Relaxed point defects in MgMo6Cl14 (R-3)

Each is one defect in a periodic cell, named by the atoms that it adds and removes. Nearby atoms may have rearranged, and its site needn't be the most stable one. Unless it was free, the lattice is the bulk crystal's, which may come from another functional.

One interstitial H atom (Cl56HMg4Mo24, charge -1), loosely relaxed in r2SCAN+rVV10:
85
Lattice="-8.9149 -5.147 7.5001 0 10.294 7.5001 -8.9149 5.147 -7.5001" pbc="T T T"
Cl -8.859 5.114 -4.349
Mg -4.411 2.569 -3.654
Cl -9.93 8.396 -2.375
Cl -11.222 2.534 -2.316
Cl -5.552 4.345 -2.293
Mo -11.982 8.006 -1.06
Mo -9.854 0.954 -0.962
Mo -4.879 6.334 -1.003
Cl -7.99 2.57 -0.931
Cl -11.461 5.594 -0.872
Cl -7.222 7.121 -0.903
Cl -6.34 9.952 0.942
Cl -5.995 0.501 1.028
Cl -14.357 4.974 0.99
Mo -3.357 6.754 1.038
Mo -13.122 9.166 0.952
Mo -10.243 -0.521 1.136
Cl -15.009 0.681 1.113
Cl -1.962 1.995 1.119
Cl -8.711 4.876 1.143
Cl -5.227 5.127 1.14
Mo -12.529 6.643 1.101
Mo -5.847 7.526 1.117
Cl -10.756 8.375 1.07
Cl -9.621 12.638 1.126
Mo -1.398 -0.42 1.167
Mo -8.334 1.249 1.151
Mo -17.384 1.4 1.154
Cl -10.731 1.913 1.161
Mo -7.815 14.334 1.163
H -7.828 2.448 2.276
Cl -12.315 11.062 2.325
Cl -2.102 5.124 2.431
Cl -12.286 -0.758 2.548
Cl -16.718 3.312 2.522
Cl -3.369 -0.77 2.566
Cl -6.532 12.797 2.556
Cl -7.664 7.529 2.747
Cl -11.569 5.181 2.766
Cl -13.668 7.843 2.974
Cl -4.28 7.912 3.023
Cl -8.752 -0.221 3.103
Mg -9.021 5.297 3.387
Mg -0.033 5.128 3.778
Mg -13.295 12.761 3.824
Cl -4.4 2.407 4.387
Cl -13.436 2.53 4.433
Cl -8.87 10.214 4.507
Cl -6.798 4.927 4.631
Cl -9.94 3.276 4.849
Cl -15.726 5.257 5.018
Cl -5.565 -0.913 5.094
Cl -9.943 6.841 5.085
Cl -5.347 10.922 5.068
Cl -11.228 -2.567 5.187
Cl -1.076 6.898 5.172
Cl -14.306 10.928 5.184
Cl -7.303 1.791 6.308
Mo -11.9 2.971 6.34
Mo -5.563 3.565 6.263
Cl -3.75 5.254 6.345
Cl -12.559 5.367 6.342
Mo -4.932 1.058 6.41
Mo -14.391 3.706 6.407
Mo -9.921 -4.129 6.543
Cl -11.388 0.549 6.47
Cl -6.835 8.061 6.461
Mo -9.235 8.734 6.48
Mo -0.354 8.802 6.547
Mo -7.359 10.503 6.47
Mo -16.33 10.619 6.538
Cl -8.109 -2.439 6.575
Cl -15.776 8.202 6.593
Cl -11.608 9.473 6.576
Cl -2.726 9.524 6.601
Cl -6.614 4.636 8.241
Mo -6.083 2.219 8.427
Cl -10.52 3.371 8.362
Mo -12.871 4.131 8.465
Cl -9.58 7.369 8.529
Mo -7.747 9.028 8.573
Cl -8.068 1.835 9.822
Cl -12.203 6.043 9.845
Cl -6.452 7.468 9.969
Cl -8.872 5.094 12.053

One interstitial H atom (Cl56HMg4Mo24, atomic moments summing to 0.8 μB), loosely relaxed in r2SCAN+rVV10:
85
Lattice="-8.9149 -5.147 7.5001 0 10.294 7.5001 -8.9149 5.147 -7.5001" pbc="T T T"
H -9.491 7.28 -4.846
Cl -9.076 4.927 -4.397
Cl -11.26 2.643 -2.457
Cl -5.559 4.384 -2.466
Cl -9.868 8.467 -2.456
Mo -9.965 1.066 -1.08
Cl -11.336 5.7 -1.074
Mo -4.838 6.287 -1.086
Mo -11.889 8.118 -1.092
Cl -8.153 2.757 -1
Cl -7.206 7.018 -1.034
Cl -2.243 1.934 0.925
Mo -1.559 -0.462 1.038
Mo -10.401 -0.391 1.024
Cl -10.961 2.023 0.984
Cl -5.197 4.94 0.972
Cl -14.088 4.976 0.966
Mo -3.376 6.625 1.033
Mo -12.28 6.659 1.015
Mo -5.88 7.326 1.045
Cl -10.561 8.452 0.982
Mo -12.935 9.169 1.039
Cl -6.435 9.742 1.042
Cl -9.72 12.617 0.958
Cl -6.186 0.708 1.065
Mo -8.551 1.431 1.064
Mo -7.954 14.355 1.108
Cl -15.225 0.748 1.203
Mo -17.632 1.465 1.279
Cl -12.443 -0.773 2.333
Cl -3.598 -0.837 2.325
Cl -7.815 3.34 2.427
Cl -16.549 3.481 2.411
Cl -2.026 5.047 2.352
Cl -10.977 5.078 2.369
Cl -7.899 6.983 2.395
Cl -12.287 11.041 2.479
Cl -6.623 12.775 2.45
Cl -8.992 -0.015 3.041
Cl -13.325 7.705 3.017
Cl -4.426 7.665 3.037
Mg -8.896 5.148 3.731
Mg -17.758 5.165 3.724
Mg -4.471 12.856 3.743
Cl -13.355 2.612 4.443
Cl -4.429 2.609 4.418
Cl -8.875 10.3 4.448
Cl -11.245 -2.534 5.041
Cl -10.004 6.94 5.039
Cl -1.061 6.953 5.012
Cl -5.587 -0.754 5.056
Cl -9.893 3.315 5.074
Cl -6.789 5.233 5.061
Cl -15.706 5.271 5.143
Cl -5.432 11.043 5.139
Cl -14.339 11.117 5.265
Cl -11.347 0.536 6.437
Mo -4.829 1.153 6.4
Mo -11.9 2.953 6.436
Mo -14.399 3.657 6.449
Mo -5.473 3.668 6.419
Mo -9.309 8.847 6.424
Mo -0.39 8.847 6.433
Cl -2.77 9.522 6.397
Cl -11.674 9.564 6.419
Mo -9.995 -4.102 6.476
Cl -7.198 1.886 6.46
Cl -12.578 5.34 6.514
Cl -3.656 5.358 6.477
Cl -15.801 8.302 6.547
Cl -6.899 8.253 6.513
Mo -16.394 10.697 6.529
Mo -7.462 10.668 6.464
Cl -8.238 -2.376 6.677
Mo -5.866 2.21 8.529
Cl -10.575 3.27 8.512
Cl -6.425 4.626 8.5
Cl -9.712 7.52 8.484
Mo -12.944 3.992 8.568
Mo -7.9 9.211 8.574
Cl -7.863 1.891 9.91
Cl -12.266 5.892 9.962
Cl -6.641 7.624 9.983
Mg -4.503 7.699 11.279
Cl -8.846 5.193 11.995

One interstitial H atom (Cl112HMg8Mo48, charge +1), relaxed in r2SCAN+rVV10:
169
Lattice="-8.9149 -15.441 0 -17.8298 0 0 -8.9149 -5.147 -15.0003" pbc="T T T"
H -17.829 -20.58 -14.997
Cl -32.883 -19.898 -13.969
Cl -23.973 -19.851 -13.982
Cl -28.758 -18.552 -13.976
Cl -19.814 -18.517 -13.985
Cl -31.956 -15.628 -13.984
Cl -23.04 -15.62 -13.975
Cl -28.435 -12.135 -13.974
Cl -19.521 -12.129 -13.98
Cl -24.304 -10.826 -13.981
Cl -15.387 -10.833 -13.98
Cl -27.545 -7.889 -13.989
Cl -18.577 -7.904 -13.982
Mo -26.348 -19.139 -13.94
Mo -17.404 -19.107 -13.908
Mo -30.148 -13.928 -13.939
Mo -21.232 -13.925 -13.94
Mo -23.736 -13.24 -13.939
Mo -14.822 -13.243 -13.943
Mo -21.891 -11.414 -13.942
Mo -12.976 -11.417 -13.939
Mo -25.688 -6.245 -13.915
Mo -16.772 -6.208 -13.943
Mo -19.278 -5.524 -13.941
Mo -10.405 -5.506 -13.92
Cl -16.706 -17.257 -12.569
Cl -25.64 -17.224 -12.581
Cl -28.844 -15.499 -12.581
Cl -19.908 -15.515 -12.598
Cl -25.748 -13.586 -12.581
Cl -16.849 -13.622 -12.603
Cl -21.207 -9.468 -12.604
Cl -12.26 -9.478 -12.595
Cl -24.436 -7.777 -12.576
Cl -15.432 -7.774 -12.602
Cl -21.317 -5.876 -12.6
Cl -12.361 -5.836 -12.591
Cl -22.282 -12.858 -11.953
Cl -13.376 -12.86 -11.953
Cl -17.829 -5.148 -11.954
Cl -8.924 -5.144 -11.949
Mg -26.744 -15.437 -11.246
Mg -17.857 -15.4 -11.206
Mg -13.384 -7.756 -11.209
Mg -22.247 -7.706 -11.21
Cl -31.196 -18.008 -10.548
Cl -22.286 -18.002 -10.548
Cl -26.746 -10.294 -10.549
Cl -17.83 -10.287 -10.547
Cl -15.726 -15.386 -9.953
Cl -23.298 -9.559 -9.958
Cl -11.252 -7.64 -9.953
Cl -23.409 -5.917 -9.953
Cl -14.459 -5.915 -9.959
Cl -27.738 -17.291 -9.919
Cl -18.822 -17.302 -9.945
Cl -24.639 -15.369 -9.919
Cl -27.852 -13.647 -9.92
Cl -18.97 -13.637 -9.922
Cl -14.356 -9.599 -9.922
Cl -20.164 -7.626 -9.921
Mo -29.748 -17.633 -8.555
Mo -20.836 -17.633 -8.556
Mo -23.337 -16.938 -8.556
Mo -14.42 -16.941 -8.558
Mo -27.145 -11.735 -8.557
Mo -18.239 -11.728 -8.557
Mo -25.294 -9.915 -8.56
Mo -16.376 -9.922 -8.557
Mo -18.872 -9.211 -8.557
Mo -9.962 -9.221 -8.56
Mo -22.687 -4.01 -8.558
Mo -13.77 -4.009 -8.56
Cl -21.523 -15.25 -8.506
Cl -12.609 -15.249 -8.509
Cl -24.735 -12.328 -8.511
Cl -15.834 -12.339 -8.516
Cl -20.605 -10.989 -8.514
Cl -11.684 -11.006 -8.51
Cl -17.049 -7.532 -8.515
Cl -8.149 -7.53 -8.519
Cl -20.28 -4.608 -8.509
Cl -11.362 -4.607 -8.517
Cl -16.14 -3.289 -8.513
Cl -7.228 -3.286 -8.517
Cl -28.43 -17.291 -6.479
Cl -19.517 -17.289 -6.483
Cl -24.295 -15.97 -6.479
Cl -15.378 -15.969 -6.486
Cl -27.508 -13.047 -6.48
Cl -18.609 -13.042 -6.482
Cl -23.973 -9.571 -6.489
Cl -15.053 -9.585 -6.482
Cl -19.824 -8.235 -6.481
Cl -10.922 -8.249 -6.488
Cl -23.048 -5.327 -6.487
Cl -14.135 -5.327 -6.49
Mo -21.887 -16.568 -6.437
Mo -12.971 -16.567 -6.438
Mo -25.695 -11.357 -6.439
Mo -16.785 -11.363 -6.44
Mo -19.282 -10.652 -6.439
Mo -10.363 -10.662 -6.439
Mo -17.418 -8.846 -6.44
Mo -8.512 -8.842 -6.442
Mo -21.238 -3.636 -6.437
Mo -12.32 -3.639 -6.44
Mo -14.821 -2.944 -6.44
Mo -5.91 -2.943 -6.44
Cl -15.495 -12.95 -5.076
Cl -21.301 -10.976 -5.075
Cl -16.688 -6.937 -5.073
Cl -7.805 -6.931 -5.078
Cl -11.018 -5.209 -5.077
Cl -7.92 -3.287 -5.077
Cl -21.199 -14.661 -5.038
Cl -12.249 -14.659 -5.044
Cl -24.404 -12.936 -5.045
Cl -12.36 -11.017 -5.041
Cl -19.932 -5.188 -5.039
Cl -16.834 -3.273 -5.049
Cl -17.828 -10.287 -4.45
Cl -8.911 -10.283 -4.45
Cl -13.371 -2.576 -4.448
Cl -4.463 -2.568 -4.448
Mg -13.411 -12.869 -3.787
Mg -22.272 -12.819 -3.788
Mg -17.8 -5.173 -3.788
Mg -8.914 -5.142 -3.751
Cl -26.731 -15.429 -3.044
Cl -17.829 -15.43 -3.044
Cl -22.28 -7.716 -3.043
Cl -13.376 -7.716 -3.043
Cl -23.295 -14.737 -2.404
Cl -14.341 -14.701 -2.399
Cl -20.222 -12.802 -2.397
Cl -11.224 -12.797 -2.419
Cl -23.397 -11.097 -2.403
Cl -14.45 -11.107 -2.392
Cl -18.807 -6.951 -2.391
Cl -9.91 -6.992 -2.417
Cl -15.75 -5.058 -2.395
Cl -6.813 -5.079 -2.416
Cl -10.017 -3.355 -2.416
Cl -18.952 -3.313 -2.424
Mo -25.251 -15.065 -1.073
Mo -16.38 -15.054 -1.057
Mo -18.885 -14.37 -1.055
Mo -9.968 -14.326 -1.08
Mo -22.68 -9.159 -1.058
Mo -13.766 -9.161 -1.054
Mo -20.835 -7.333 -1.053
Mo -11.922 -7.335 -1.057
Mo -14.425 -6.65 -1.056
Mo -5.509 -6.648 -1.057
Mo -18.253 -1.464 -1.085
Mo -9.309 -1.44 -1.058
Cl -17.08 -12.675 -1.015
Cl -8.113 -12.681 -1.004
Cl -20.27 -9.744 -1.017
Cl -11.353 -9.749 -1.014
Cl -16.136 -8.445 -1.016
Cl -7.222 -8.441 -1.022
Cl -12.617 -4.955 -1.02
Cl -3.701 -4.949 -1.013
Cl -15.842 -2.054 -1.01
Cl -6.9 -2.025 -1.022
Cl -11.684 -0.726 -1.017
Cl -2.773 -0.673 -1.024

One interstitial H atom (Cl56HMg4Mo24, charge +1), loosely relaxed in HSE06:
85
Lattice="-8.9149 -5.147 7.5001 0 10.294 7.5001 -8.9149 5.147 -7.5001" pbc="T T T"
Cl -8.948 5.159 -4.475
Mg -4.465 2.589 -3.732
Cl -11.302 2.627 -2.41
Cl -5.536 4.362 -2.388
Cl -9.912 8.503 -2.368
Mo -9.978 1.059 -1.048
Cl -8.191 2.738 -1.008
Cl -11.377 5.727 -0.998
Mo -4.855 6.299 -1.029
Cl -7.201 7.008 -0.999
Mo -11.938 8.114 -1.028
H -0.005 0.02 0.007
Cl -15.093 0.675 1.041
Cl -6.192 0.733 1.009
Cl -10.927 2.013 1.01
Cl -1.967 2.075 1.015
Cl -14.129 4.986 0.993
Cl -5.214 5.005 1.029
Cl -10.654 8.448 1.041
Cl -6.471 9.747 1.013
Cl -9.742 12.743 1.003
Mo -10.365 -0.374 1.054
Mo -1.497 -0.335 1.072
Mo -8.54 1.441 1.053
Mo -17.414 1.473 1.091
Mo -12.34 6.666 1.061
Mo -3.427 6.683 1.075
Mo -5.911 7.357 1.064
Mo -13.002 9.155 1.068
Mo -7.891 14.355 1.087
Cl -12.382 -0.744 2.419
Cl -3.454 -0.667 2.393
Cl -16.713 3.313 2.438
Cl -7.852 3.355 2.407
Cl -11.034 5.109 2.418
Cl -2.105 5.121 2.449
Cl -7.917 6.995 2.412
Cl -12.319 11.081 2.441
Cl -6.643 12.827 2.428
Cl -8.928 0.007 3.016
Cl -13.405 7.711 3.021
Cl -4.481 7.742 3.032
Mg -4.47 -2.562 3.753
Mg -8.928 5.152 3.758
Mg -0.01 5.161 3.764
Cl -13.373 2.583 4.506
Cl -4.444 2.597 4.496
Cl -8.931 10.296 4.491
Cl -11.208 -2.493 5.095
Cl -5.537 -0.768 5.07
Cl -9.936 3.323 5.122
Cl -15.752 5.205 5.093
Cl -6.816 5.193 5.093
Cl -10.011 6.948 5.104
Cl -1.138 7.019 5.087
Cl -14.399 10.999 5.134
Cl -5.478 11.059 5.091
Mo -9.961 -4.023 6.44
Mo -4.848 1.153 6.448
Mo -0.439 8.862 6.428
Cl -8.11 -2.408 6.519
Cl -11.383 0.577 6.525
Cl -7.196 1.859 6.477
Mo -11.942 2.966 6.473
Mo -14.428 3.641 6.462
Mo -5.51 3.641 6.455
Cl -12.639 5.319 6.508
Cl -3.721 5.321 6.523
Cl -15.888 8.259 6.51
Cl -6.933 8.291 6.496
Mo -9.319 8.863 6.454
Cl -11.667 9.572 6.499
Cl -2.761 9.66 6.482
Mo -16.358 10.669 6.452
Mo -7.495 10.679 6.454
Mo -5.912 2.193 8.545
Cl -10.652 3.316 8.537
Cl -6.474 4.58 8.513
Cl -9.668 7.566 8.515
Mo -12.998 4.025 8.567
Mo -7.881 9.245 8.554
Cl -7.936 1.812 9.891
Cl -12.311 5.959 9.925
Cl -6.55 7.681 9.917
Cl -8.905 5.179 11.997

One interstitial H atom (Cl56HMg4Mo24, atomic moments summing to 0.8 μB), loosely relaxed in HSE06:
85
Lattice="-8.9149 -5.147 7.5001 0 10.294 7.5001 -8.9149 5.147 -7.5001" pbc="T T T"
H -9.481 7.222 -4.847
Cl -9.069 4.949 -4.435
Cl -5.541 4.395 -2.451
Cl -11.265 2.618 -2.437
Cl -9.887 8.48 -2.439
Mo -9.96 1.053 -1.067
Cl -11.354 5.728 -1.062
Mo -4.833 6.296 -1.077
Mo -11.9 8.12 -1.082
Cl -8.167 2.727 -0.988
Cl -7.176 7.019 -1.021
Cl -2.204 1.925 0.927
Cl -9.71 12.656 0.948
Mo -1.545 -0.453 1.028
Mo -10.388 -0.39 1.017
Cl -10.941 1.999 0.981
Cl -14.08 5.004 0.959
Cl -5.183 4.968 0.965
Mo -3.385 6.639 1.02
Mo -12.29 6.67 1.007
Mo -5.869 7.325 1.04
Cl -10.595 8.45 0.976
Mo -12.942 9.16 1.031
Cl -6.417 9.714 1.036
Cl -6.215 0.704 1.056
Mo -8.556 1.421 1.059
Mo -7.957 14.37 1.094
Cl -15.247 0.749 1.171
Mo -17.627 1.464 1.271
Cl -12.424 -0.781 2.322
Cl -3.579 -0.837 2.317
Cl -2.023 5.079 2.332
Cl -7.836 3.332 2.415
Cl -16.581 3.461 2.402
Cl -10.972 5.102 2.352
Cl -7.882 6.967 2.382
Cl -6.629 12.798 2.436
Cl -12.308 11.035 2.462
Cl -8.991 -0.018 3.009
Cl -13.328 7.706 2.982
Cl -4.423 7.664 3.004
Mg -8.896 5.148 3.733
Mg -17.758 5.165 3.723
Mg -4.476 12.858 3.742
Mg -4.503 -2.592 3.775
Cl -13.357 2.611 4.48
Cl -4.427 2.61 4.455
Cl -8.879 10.298 4.486
Cl -1.04 6.966 5.022
Cl -11.251 -2.557 5.057
Cl -5.561 -0.743 5.069
Cl -9.909 3.327 5.089
Cl -6.791 5.21 5.076
Cl -9.984 6.949 5.056
Cl -15.71 5.242 5.159
Cl -5.455 11.056 5.153
Cl -14.346 11.117 5.262
Cl -11.365 0.562 6.445
Mo -4.823 1.166 6.412
Mo -11.911 2.954 6.443
Mo -5.467 3.657 6.429
Mo -9.306 8.856 6.434
Mo -0.387 8.86 6.438
Cl -2.741 9.534 6.41
Cl -11.647 9.566 6.435
Mo -9.987 -4.107 6.483
Cl -7.167 1.888 6.467
Mo -14.392 3.643 6.462
Cl -12.592 5.31 6.525
Cl -3.671 5.331 6.486
Cl -6.92 8.276 6.522
Mo -16.396 10.684 6.512
Mo -7.478 10.665 6.476
Cl -15.823 8.317 6.553
Cl -8.238 -2.409 6.677
Mo -5.857 2.21 8.52
Cl -10.605 3.269 8.502
Cl -6.409 4.601 8.49
Cl -9.7 7.548 8.476
Mo -12.949 3.982 8.562
Mo -7.908 9.221 8.564
Cl -7.846 1.876 9.897
Cl -12.288 5.885 9.949
Cl -6.642 7.646 9.969
Cl -8.857 5.195 12.02

One interstitial H atom (Cl56HMg4Mo24, charge -1), loosely relaxed in HSE06:
85
Lattice="-8.9149 -5.147 7.5001 0 10.294 7.5001 -8.9149 5.147 -7.5001" pbc="T T T"
Cl -8.863 5.113 -4.384
Mg -4.408 2.569 -3.655
Mg -8.946 10.276 -3.72
Cl -9.948 8.405 -2.36
Cl -11.222 2.508 -2.306
Cl -5.531 4.348 -2.271
Mo -11.999 8.002 -1.054
Mo -9.845 0.939 -0.961
Mo -4.872 6.343 -0.994
Cl -8.004 2.549 -0.923
Cl -11.483 5.614 -0.856
Cl -7.191 7.125 -0.892
Mo -13.132 9.157 0.937
Cl -6.314 9.931 0.933
Cl -6.029 0.501 1.021
Cl -14.349 5.007 0.989
Mo -3.36 6.766 1.032
Mo -10.234 -0.523 1.125
Cl -15.043 0.677 1.106
Mo -8.351 1.225 1.124
Mo -17.391 1.388 1.145
Cl -10.717 1.885 1.144
Cl -1.948 1.97 1.104
Cl -5.21 5.155 1.131
Mo -12.542 6.661 1.092
Mo -5.825 7.53 1.103
Cl -10.792 8.38 1.055
Cl -9.613 12.665 1.118
Mo -1.389 -0.42 1.157
Cl -8.714 4.87 1.161
Mo -7.824 14.343 1.156
H -7.833 2.467 2.219
Cl -12.34 11.056 2.302
Cl -2.095 5.152 2.419
Cl -12.268 -0.769 2.535
Cl -3.356 -0.783 2.548
Cl -16.74 3.301 2.508
Cl -6.535 12.821 2.55
Cl -7.642 7.516 2.719
Cl -11.569 5.224 2.76
Cl -13.674 7.85 2.938
Cl -4.279 7.921 2.989
Cl -8.753 -0.211 3.066
Mg -9.02 5.301 3.399
Mg -13.294 12.757 3.826
Cl -4.405 2.397 4.421
Cl -13.434 2.526 4.469
Cl -8.862 10.206 4.539
Cl -6.795 4.897 4.64
Cl -9.967 3.283 4.868
Cl -15.723 5.233 5.03
Cl -5.545 -0.912 5.119
Cl -9.922 6.849 5.105
Cl -5.358 10.935 5.085
Cl -11.226 -2.588 5.201
Cl -1.056 6.902 5.194
Cl -14.324 10.937 5.201
Cl -7.276 1.794 6.32
Mo -5.558 3.551 6.269
Cl -3.763 5.223 6.348
Cl -12.564 5.337 6.347
Mo -4.931 1.066 6.423
Mo -11.913 2.965 6.355
Mo -14.38 3.697 6.416
Cl -11.406 0.569 6.484
Cl -6.851 8.088 6.477
Mo -9.229 8.742 6.491
Mo -7.367 10.504 6.476
Mo -16.343 10.615 6.549
Mo -9.914 -4.141 6.551
Cl -8.118 -2.47 6.584
Cl -15.796 8.223 6.607
Mo -0.35 8.811 6.558
Cl -11.576 9.475 6.582
Cl -2.696 9.527 6.607
Cl -6.596 4.616 8.227
Mo -6.076 2.224 8.418
Cl -10.544 3.364 8.356
Mo -12.869 4.124 8.455
Cl -9.572 7.397 8.522
Mo -7.753 9.036 8.568
Cl -8.052 1.832 9.814
Cl -12.214 6.038 9.826
Cl -6.453 7.489 9.96
Cl -8.872 5.091 12.088
